Relaxed structures: Fm-3m Ca(100) on Cmc21 Ca3Ti2O7(100)

2 cells of Ca(100) on 1 of Ca3Ti2O7(100), with [010] along [010]; the film is strained by −2.1% and −2.8% in the plane and +2.9% along its normal. The learned potential PET-MAD placed the film on the substrate, for up to three pairs of terminations. DFT then relaxed up to 6 Å on each side of the interface, with the rest of the substrate held and the rest of the film rigid, and the same atoms of each slab alone.

The interface (Ca22O28Ti8), relaxed in r2SCAN+rVV10:
58
Lattice="5.3996 0 0 0 5.4357 0 0 0 44.8" pbc="T T F"
O 3.705 0.065 6.964
O 1.698 2.784 6.963
Ca 1.457 0.459 7.175
Ca 3.951 3.181 7.175
O 5.151 1.801 8.586
O 0.252 4.52 8.587
Ti 4.054 0.261 8.819
Ti 1.35 2.978 8.818
O 2.455 1.294 9.12
O 2.946 4.013 9.121
Ca 1.363 0.009 10.782
O 4.432 0.291 10.767
Ca 4.04 2.73 10.782
O 0.969 3.008 10.767
O 2.491 1.343 12.391
O 2.909 4.061 12.391
Ti 4.052 0.228 12.686
Ti 1.348 2.946 12.686
O 5.189 1.768 12.924
O 0.211 4.486 12.924
Ca 1.393 0.407 14.398
Ca 4.006 3.125 14.398
O 3.713 0.103 14.592
O 1.687 2.821 14.592
O 1.013 0.103 16.625
O 4.387 2.821 16.625
Ca 4.093 0.407 16.819
Ca 1.306 3.125 16.819
O 2.489 1.768 18.293
O 2.911 4.486 18.293
Ti 1.352 0.228 18.531
Ti 4.048 2.946 18.531
O 5.191 1.343 18.826
O 0.209 4.061 18.826
Ca 4.084 0.002 20.436
Ca 1.315 2.72 20.436
O 1.738 0.287 20.479
O 3.661 3.005 20.479
O 5.202 1.355 22.127
O 0.198 4.073 22.127
Ti 1.373 0.211 22.366
Ti 4.024 2.929 22.367
O 2.502 1.752 22.647
O 2.897 4.47 22.647
Ca 4.132 0.388 24.012
Ca 1.266 3.106 24.012
O 1.03 0.094 24.354
O 4.368 2.812 24.354
Ca 1.318 0.257 26.532
Ca 4.077 2.974 26.532
Ca 4.042 0.253 29.343
Ca 1.348 2.971 29.343
Ca 1.344 0.251 32.202
Ca 4.044 2.969 32.202
Ca 4.045 0.249 35.052
Ca 1.345 2.967 35.052
Ca 1.347 0.251 37.843
Ca 4.047 2.969 37.843

The strained slab of Fm-3m Ca(100) alone (Ca10), relaxed in r2SCAN+rVV10:
10
Lattice="5.3996 0 0 0 5.4357 0 0 0 25.6" pbc="T T F"
Ca 1.348 0.244 7.176
Ca 4.051 2.964 7.169
Ca 4.041 0.245 9.95
Ca 1.345 2.96 9.948
Ca 1.34 0.246 12.79
Ca 4.04 2.964 12.79
Ca 4.041 0.245 15.641
Ca 1.341 2.963 15.641
Ca 1.343 0.246 18.431
Ca 4.043 2.964 18.431
